Relaxed structures from a DFT study of Pb on W's site at the top of the slip by 1/2[1-11] on (110) in W (Im-3m)

They can include metastable forms and reference structures, such as a clean host or a free molecule. Learned potentials proposed many of the starting structures, and made any amorphous part.

A guest at one site (PbW119), relaxed in r2SCAN with the slip held:
120
Lattice="7.3183 -5.1748 0 1.8296 10.3497 0 0.4574 -1.2937 22.5901" pbc="T T T"
W 5.49 -3.882 1.025
W 1.829 -1.293 1.025
W 4.574 -1.294 1.025
W 7.318 -1.294 1.025
W 0.915 1.294 1.026
W 3.659 1.293 1.025
W 6.403 1.293 1.026
W 2.744 3.882 1.022
W 5.488 3.881 1.023
W 8.233 3.881 1.023
W 1.83 6.468 1.023
W 4.575 6.47 1.027
W 7.321 -5.175 3.265
W 3.66 -2.586 3.265
W 6.401 -2.586 3.266
W 2.747 -0.001 3.266
W 5.488 -0.001 3.265
W 8.234 -0.002 3.264
W 1.828 2.587 3.264
W 4.571 2.588 3.264
W 7.317 2.587 3.26
W 3.66 5.175 3.262
W 6.406 5.174 3.265
W 2.743 7.764 3.264
W 5.488 -3.88 5.501
W 1.838 -1.297 5.5
W 4.574 -1.294 5.518
W 7.311 -1.291 5.499
W 0.915 1.294 5.496
W 3.66 1.293 5.501
W 6.401 1.296 5.496
W 2.744 3.883 5.496
W 5.49 3.88 5.504
W 8.234 3.879 5.495
W 1.829 6.468 5.496
W 4.576 6.467 5.497
W 7.304 -5.209 7.702
W 3.669 -2.598 7.729
W 5.48 0.011 7.729
W 8.224 0.015 7.725
W 1.843 2.622 7.702
W 4.577 2.587 7.735
W 7.32 2.584 7.73
W 3.658 5.179 7.729
W 6.399 5.173 7.733
W 2.754 7.748 7.726
W 6.409 -2.595 7.754
W 2.738 0.008 7.754
W 5.423 -3.887 10.033
W 1.853 -1.442 9.967
W 4.574 -1.293 9.961
W 7.294 -1.147 9.966
Pb 0.917 1.296 10.039
W 3.726 1.294 10.036
W 6.42 1.329 9.986
W 2.739 3.914 9.969
W 5.487 3.881 9.968
W 8.235 3.853 9.97
W 4.559 6.433 9.986
W 1.831 6.468 10.007
W 3.196 -1.277 12.411
W 5.952 -1.305 12.413
W 7.765 1.279 12.435
W 1.394 3.91 12.442
W 4.123 3.882 12.412
W 6.856 3.877 12.414
W 3.214 6.483 12.431
W 2.265 9.025 12.443
W 6.83 -3.857 12.47
W 2.313 1.27 12.472
W 5.044 1.301 12.451
W 5.936 6.462 12.451
W 5.027 -2.583 14.666
W 7.774 -2.587 14.676
W 1.374 -0.001 14.676
W 4.119 -0.004 14.667
W 6.865 -0.004 14.676
W 3.203 2.593 14.672
W 5.947 2.59 14.671
W 8.69 2.588 14.668
W 2.289 5.173 14.668
W 5.029 5.173 14.67
W 7.775 5.169 14.671
W 4.113 7.766 14.676
W 6.859 -3.879 16.9
W 3.204 -1.293 16.903
W 5.944 -1.295 16.903
W 2.288 1.293 16.9
W 5.03 1.294 16.902
W 7.775 1.292 16.902
W 1.375 3.881 16.906
W 4.117 3.883 16.905
W 6.862 3.879 16.905
W 3.202 6.471 16.902
W 5.947 6.467 16.902
W 2.285 9.056 16.906
W 5.032 -2.588 19.14
W 7.775 -2.589 19.139
W 1.373 0.001 19.139
W 4.116 0 19.14
W 6.861 0.001 19.138
W 3.203 2.588 19.141
W 5.947 2.586 19.139
W 8.692 2.587 19.14
W 2.286 5.175 19.14
W 5.031 5.176 19.138
W 7.774 5.175 19.14
W 4.117 7.761 19.139
W 6.862 -3.881 21.379
W 3.201 -1.293 21.38
W 5.945 -1.294 21.378
W 2.286 1.294 21.38
W 5.032 1.293 21.379
W 7.775 1.293 21.378
W 1.37 3.882 21.379
W 4.116 3.881 21.378
W 6.86 3.882 21.379
W 3.204 6.468 21.379
W 5.946 6.469 21.38
W 2.288 9.056 21.378

A guest at one site (PbW119), relaxed in r2SCAN with the slip held:
120
Lattice="7.3183 -5.1748 0 1.8296 10.3497 0 0.4574 -1.2937 22.5901" pbc="T T T"
W 5.487 -3.88 1.023
W 1.832 -1.295 1.022
W 4.573 -1.295 1.021
W 7.321 -1.296 1.022
W 0.914 1.294 1.021
W 3.657 1.295 1.022
W 6.402 1.292 1.018
W 2.746 3.883 1.018
W 5.492 3.879 1.022
W 8.234 3.881 1.021
W 1.827 6.471 1.022
W 4.575 6.469 1.02
W 7.319 -5.175 3.252
W 3.659 -2.587 3.277
W 6.399 -2.583 3.254
W 2.749 -0.003 3.254
W 5.49 0.001 3.258
W 8.232 0 3.261
W 1.831 2.589 3.259
W 4.573 2.587 3.263
W 7.316 2.586 3.259
W 3.659 5.174 3.258
W 6.399 5.178 3.255
W 2.75 7.757 3.254
W 0.94 1.327 5.447
W 8.21 3.849 5.446
W 5.491 -3.883 5.512
W 1.828 -1.292 5.513
W 4.574 -1.293 5.491
W 7.314 -1.282 5.496
W 3.672 1.292 5.498
W 6.399 1.286 5.5
W 2.749 3.888 5.499
W 5.476 3.882 5.497
W 1.833 6.457 5.496
W 4.573 6.468 5.492
W 3.659 -2.588 7.74
W 6.374 -2.51 7.745
W 2.822 0 7.746
W 5.5 0.011 7.743
W 8.234 0 7.741
W 1.827 2.592 7.734
W 4.574 2.588 7.739
W 7.32 2.584 7.734
W 3.647 5.162 7.743
W 6.326 5.176 7.746
W 2.775 7.686 7.746
Pb 7.317 -5.176 7.776
W 5.476 -3.889 9.975
W 1.844 -1.287 9.979
W 4.568 -1.303 10.013
W 7.318 -1.273 9.993
W 3.679 1.294 9.988
W 6.391 1.298 9.986
W 2.758 3.876 9.988
W 5.469 3.881 9.992
W 1.828 6.45 9.991
W 4.58 6.476 10.014
W 0.934 1.368 10.077
W 8.214 3.809 10.079
W 6.859 -3.887 12.448
W 3.186 -1.3 12.425
W 5.945 -1.286 12.434
W 2.291 1.294 12.444
W 5.029 1.287 12.426
W 7.781 1.297 12.418
W 1.367 3.877 12.42
W 4.119 3.891 12.428
W 6.858 3.877 12.448
W 3.203 6.463 12.432
W 5.963 6.475 12.422
W 2.286 9.062 12.449
W 5.029 -2.586 14.671
W 7.777 -2.587 14.671
W 1.376 -0.003 14.674
W 4.12 -0.001 14.672
W 6.864 0 14.666
W 3.203 2.588 14.669
W 5.945 2.587 14.67
W 8.691 2.587 14.672
W 2.283 5.174 14.666
W 5.027 5.176 14.673
W 7.772 5.179 14.675
W 4.119 7.76 14.671
W 6.86 -3.881 16.902
W 3.202 -1.294 16.902
W 5.948 -1.293 16.901
W 2.288 1.294 16.902
W 5.032 1.293 16.9
W 7.775 1.293 16.901
W 1.373 3.881 16.9
W 4.117 3.881 16.9
W 6.86 3.881 16.901
W 3.201 6.468 16.902
W 5.946 6.47 16.902
W 2.287 9.056 16.901
W 5.031 -2.587 19.137
W 7.775 -2.586 19.137
W 1.371 -0.001 19.137
W 4.118 0 19.136
W 6.862 0 19.135
W 3.202 2.586 19.135
W 5.945 2.588 19.137
W 8.69 2.587 19.137
W 2.288 5.174 19.136
W 5.031 5.175 19.136
W 7.777 5.175 19.136
W 4.116 7.762 19.137
W 6.861 -3.882 21.376
W 3.201 -1.293 21.376
W 5.945 -1.294 21.378
W 2.288 1.295 21.374
W 5.032 1.293 21.374
W 7.776 1.293 21.374
W 1.372 3.881 21.374
W 4.117 3.882 21.378
W 6.861 3.881 21.376
W 3.202 6.469 21.376
W 5.947 6.468 21.375
W 2.288 9.056 21.377

A guest at one site (PbW119), relaxed in r2SCAN with the slip held:
120
Lattice="7.3183 -5.1748 0 1.8296 10.3497 0 0.4574 -1.2937 22.5901" pbc="T T T"
W 5.483 -3.879 1.012
W 1.834 -1.298 1.012
W 4.574 -1.293 1.033
W 7.313 -1.29 1.012
W 0.915 1.294 1.006
W 3.665 1.291 1.012
W 6.405 1.295 1.016
W 2.747 3.883 1.018
W 5.489 3.881 1.021
W 8.231 3.88 1.018
W 1.829 6.468 1.021
W 4.573 6.467 1.017
W 7.29 -5.214 3.199
W 1.857 2.624 3.198
W 3.658 -2.587 3.252
W 6.407 -2.589 3.266
W 2.742 0.002 3.266
W 5.49 0 3.252
W 8.229 0.012 3.261
W 4.588 2.587 3.261
W 7.311 2.578 3.264
W 3.666 5.184 3.265
W 6.39 5.176 3.261
W 2.748 7.751 3.261
W 5.408 -3.88 5.512
W 1.858 -1.366 5.512
W 4.574 -1.293 5.51
W 7.289 -1.222 5.513
Pb 0.916 1.295 5.512
W 3.739 1.291 5.511
W 6.414 1.306 5.509
W 2.747 3.883 5.509
W 5.489 3.88 5.513
W 8.231 3.88 5.508
W 1.829 6.468 5.51
W 4.565 6.457 5.51
W 6.409 -2.592 7.746
W 2.739 0.003 7.747
W 7.296 -5.21 7.824
W 3.658 -2.587 7.765
W 5.491 0.001 7.765
W 8.23 0.011 7.753
W 1.852 2.622 7.823
W 4.589 2.586 7.753
W 7.314 2.58 7.752
W 3.664 5.182 7.752
W 6.389 5.177 7.753
W 2.747 7.752 7.753
W 5.483 -3.879 10.012
W 1.839 -1.296 10.007
W 4.575 -1.294 9.97
W 7.309 -1.291 10.007
W 0.915 1.293 10.014
W 3.666 1.29 10.011
W 6.404 1.292 9.998
W 2.751 3.884 9.992
W 5.487 3.882 9.987
W 8.227 3.878 9.991
W 1.829 6.468 9.991
W 4.573 6.471 9.999
W 6.86 -3.882 12.436
W 3.207 -1.292 12.428
W 5.94 -1.297 12.429
W 2.288 1.296 12.435
W 5.032 1.297 12.433
W 7.776 1.293 12.426
W 1.367 3.882 12.427
W 4.114 3.879 12.422
W 6.864 3.883 12.421
W 3.202 6.47 12.427
W 5.944 6.464 12.435
W 2.293 9.057 12.428
W 5.031 -2.587 14.669
W 7.775 -2.588 14.668
W 1.373 0 14.668
W 4.117 -0.001 14.668
W 6.861 -0.001 14.667
W 3.202 2.589 14.669
W 5.946 2.587 14.665
W 8.69 2.589 14.666
W 2.287 5.174 14.665
W 5.032 5.175 14.665
W 7.776 5.174 14.668
W 4.117 7.763 14.667
W 6.861 -3.882 16.897
W 3.201 -1.294 16.897
W 5.946 -1.293 16.897
W 2.286 1.294 16.897
W 5.033 1.293 16.897
W 7.776 1.294 16.895
W 1.371 3.882 16.897
W 4.117 3.88 16.895
W 6.859 3.882 16.897
W 3.203 6.468 16.897
W 5.946 6.468 16.897
W 2.287 9.056 16.896
W 5.031 -2.588 19.133
W 7.776 -2.587 19.133
W 1.372 0 19.134
W 4.116 0 19.133
W 6.861 0 19.135
W 3.202 2.588 19.13
W 5.946 2.587 19.13
W 8.69 2.587 19.13
W 2.288 5.175 19.13
W 5.032 5.175 19.135
W 7.776 5.174 19.133
W 4.116 7.762 19.133
W 6.859 -3.88 21.374
W 3.205 -1.295 21.373
W 5.945 -1.295 21.372
W 2.287 1.294 21.372
W 5.028 1.296 21.373
W 7.774 1.291 21.368
W 1.375 3.879 21.373
W 4.118 3.884 21.369
W 6.864 3.88 21.373
W 3.199 6.471 21.374
W 5.947 6.47 21.372
W 2.286 9.055 21.372

A guest at one site (PbW119), relaxed in r2SCAN with the slip held:
120
Lattice="7.3183 -5.1748 0 1.8296 10.3497 0 0.4574 -1.2937 22.5901" pbc="T T T"
W 5.491 -3.883 1.026
W 1.826 -1.292 1.027
W 4.575 -1.294 1.009
W 7.315 -1.282 1.019
W 0.942 1.332 0.957
W 3.672 1.294 1.018
W 6.397 1.285 1.021
W 8.207 3.844 0.957
W 2.751 3.89 1.021
W 5.476 3.881 1.018
W 1.832 6.457 1.019
W 4.573 6.468 1.009
Pb 7.318 -5.178 3.274
W 3.659 -2.587 3.272
W 6.376 -2.515 3.272
W 2.826 -0.002 3.269
W 5.499 0.013 3.272
W 8.233 0 3.271
W 1.832 2.588 3.271
W 4.574 2.588 3.272
W 7.316 2.587 3.271
W 3.649 5.161 3.272
W 6.322 5.179 3.27
W 2.773 7.689 3.272
W 5.492 -3.883 5.514
W 1.826 -1.292 5.514
W 4.576 -1.293 5.53
W 7.315 -1.283 5.52
W 3.672 1.294 5.521
W 6.398 1.285 5.518
W 2.751 3.89 5.518
W 5.476 3.881 5.521
W 1.833 6.458 5.52
W 4.572 6.468 5.531
W 0.943 1.333 5.583
W 8.204 3.843 5.584
W 3.66 -2.588 7.738
W 7.319 -5.175 7.766
W 6.399 -2.582 7.764
W 2.751 -0.004 7.763
W 5.489 0.001 7.754
W 8.233 0 7.753
W 1.834 2.59 7.756
W 4.574 2.588 7.753
W 7.314 2.583 7.757
W 3.658 5.175 7.755
W 6.397 5.18 7.763
W 2.749 7.757 7.765
W 5.486 -3.88 9.99
W 1.832 -1.297 9.989
W 4.574 -1.297 9.998
W 7.321 -1.296 9.99
W 0.914 1.294 9.993
W 3.656 1.296 9.992
W 6.402 1.293 9.999
W 2.745 3.885 9.998
W 5.492 3.879 9.991
W 8.234 3.879 9.992
W 1.828 6.472 9.992
W 4.574 6.471 9.998
W 6.86 -3.88 12.424
W 3.2 -1.294 12.426
W 5.946 -1.293 12.422
W 2.288 1.292 12.427
W 5.032 1.291 12.425
W 7.776 1.293 12.428
W 1.373 3.879 12.425
W 4.116 3.882 12.424
W 6.86 3.882 12.425
W 3.202 6.469 12.425
W 5.947 6.469 12.426
W 2.288 9.057 12.423
W 5.031 -2.588 14.663
W 7.774 -2.586 14.663
W 1.371 0 14.662
W 4.118 0 14.663
W 6.861 0 14.661
W 3.202 2.587 14.661
W 5.945 2.588 14.665
W 8.69 2.587 14.662
W 2.288 5.175 14.663
W 5.032 5.175 14.662
W 7.777 5.175 14.662
W 4.117 7.763 14.663
W 6.861 -3.881 16.894
W 3.2 -1.293 16.894
W 5.945 -1.294 16.896
W 2.287 1.295 16.891
W 5.032 1.293 16.891
W 7.776 1.293 16.891
W 1.372 3.88 16.89
W 4.116 3.882 16.896
W 6.862 3.88 16.893
W 3.201 6.469 16.893
W 5.946 6.468 16.893
W 2.287 9.056 16.894
W 5.031 -2.588 19.128
W 7.778 -2.589 19.13
W 1.372 -0.001 19.13
W 4.114 0.002 19.13
W 6.859 -0.002 19.127
W 3.203 2.589 19.126
W 5.949 2.586 19.13
W 8.69 2.587 19.129
W 2.285 5.177 19.13
W 5.032 5.176 19.128
W 7.773 5.176 19.13
W 4.12 7.761 19.13
W 6.855 -3.876 21.362
W 3.208 -1.297 21.363
W 5.948 -1.293 21.368
W 2.288 1.296 21.367
W 5.031 1.294 21.372
W 7.774 1.291 21.367
W 1.372 3.881 21.372
W 4.116 3.88 21.368
W 6.855 3.884 21.363
W 3.207 6.464 21.362
W 5.946 6.468 21.385
W 2.287 9.056 21.357

A guest at one site (PbW119), relaxed in r2SCAN with the slip held:
120
Lattice="7.3183 -5.1748 0 1.8296 10.3497 0 0.4574 -1.2937 22.5901" pbc="T T T"
W 4.574 -1.294 1.028
W 7.289 -1.22 1.028
Pb 0.916 1.297 1.028
W 3.741 1.291 1.026
W 6.413 1.307 1.028
W 2.745 3.881 1.028
W 5.488 3.88 1.028
W 8.233 3.88 1.028
W 1.829 6.468 1.028
W 4.565 6.456 1.029
W 7.237 6.47 1.028
W 3.687 8.982 1.028
W 7.29 -5.213 3.341
W 3.658 -2.587 3.29
W 6.406 -2.59 3.275
W 2.741 0.002 3.275
W 5.491 0.001 3.29
W 8.23 0.012 3.281
W 1.858 2.625 3.341
W 4.587 2.587 3.281
W 7.312 2.579 3.279
W 3.666 5.184 3.279
W 6.39 5.175 3.281
W 2.748 7.751 3.281
W 5.483 -3.878 5.527
W 1.834 -1.297 5.527
W 4.574 -1.294 5.506
W 7.314 -1.289 5.527
W 0.915 1.294 5.533
W 3.665 1.29 5.526
W 6.404 1.295 5.522
W 2.747 3.883 5.522
W 5.488 3.881 5.518
W 8.231 3.878 5.522
W 1.83 6.468 5.519
W 4.574 6.467 5.521
W 7.318 -5.174 7.752
W 3.66 -2.586 7.753
W 6.4 -2.586 7.751
W 2.747 -0.002 7.75
W 5.488 -0.001 7.753
W 8.235 -0.003 7.75
W 1.831 2.588 7.753
W 4.571 2.589 7.75
W 7.317 2.586 7.756
W 3.66 5.178 7.756
W 6.406 5.173 7.751
W 2.742 7.764 7.75
W 5.489 -3.882 9.99
W 1.829 -1.294 9.99
W 4.574 -1.293 9.989
W 7.319 -1.292 9.991
W 0.914 1.292 9.988
W 3.659 1.293 9.989
W 6.403 1.296 9.984
W 2.746 3.878 9.994
W 5.49 3.883 9.994
W 8.232 3.881 9.994
W 1.828 6.469 9.993
W 4.574 6.468 9.985
W 6.862 -3.88 12.422
W 3.202 -1.295 12.42
W 5.946 -1.294 12.421
W 2.287 1.295 12.421
W 5.033 1.294 12.42
W 7.777 1.291 12.421
W 1.371 3.883 12.425
W 4.116 3.882 12.422
W 6.861 3.881 12.426
W 3.202 6.469 12.423
W 5.946 6.466 12.42
W 2.286 9.057 12.423
W 5.031 -2.587 14.66
W 7.776 -2.588 14.66
W 1.372 0 14.66
W 4.116 0.001 14.658
W 6.86 0 14.662
W 3.202 2.588 14.658
W 5.946 2.587 14.656
W 8.69 2.586 14.659
W 2.287 5.176 14.656
W 5.032 5.175 14.663
W 7.776 5.174 14.659
W 4.117 7.762 14.658
W 6.859 -3.88 16.892
W 3.204 -1.295 16.891
W 5.945 -1.294 16.888
W 2.287 1.294 16.89
W 5.029 1.296 16.891
W 7.774 1.291 16.886
W 1.373 3.878 16.891
W 4.119 3.883 16.887
W 6.864 3.879 16.891
W 3.2 6.47 16.892
W 5.947 6.47 16.889
W 2.287 9.056 16.89
W 5.031 -2.587 19.142
W 7.771 -2.583 19.12
W 1.372 0 19.115
W 4.123 -0.003 19.119
W 6.863 0.002 19.125
W 3.202 2.59 19.125
W 5.946 2.587 19.129
W 8.69 2.586 19.125
W 2.287 5.175 19.129
W 5.03 5.172 19.126
W 7.77 5.178 19.12
W 4.121 7.757 19.119
W 2.315 1.332 21.307
W 2.258 9.016 21.308
W 6.866 -3.884 21.376
W 3.199 -1.291 21.376
W 5.947 -1.293 21.359
W 5.044 1.294 21.369
W 7.768 1.284 21.372
W 1.369 3.893 21.369
W 4.123 3.89 21.372
W 6.848 3.881 21.37
W 3.205 6.457 21.369
W 5.945 6.469 21.36
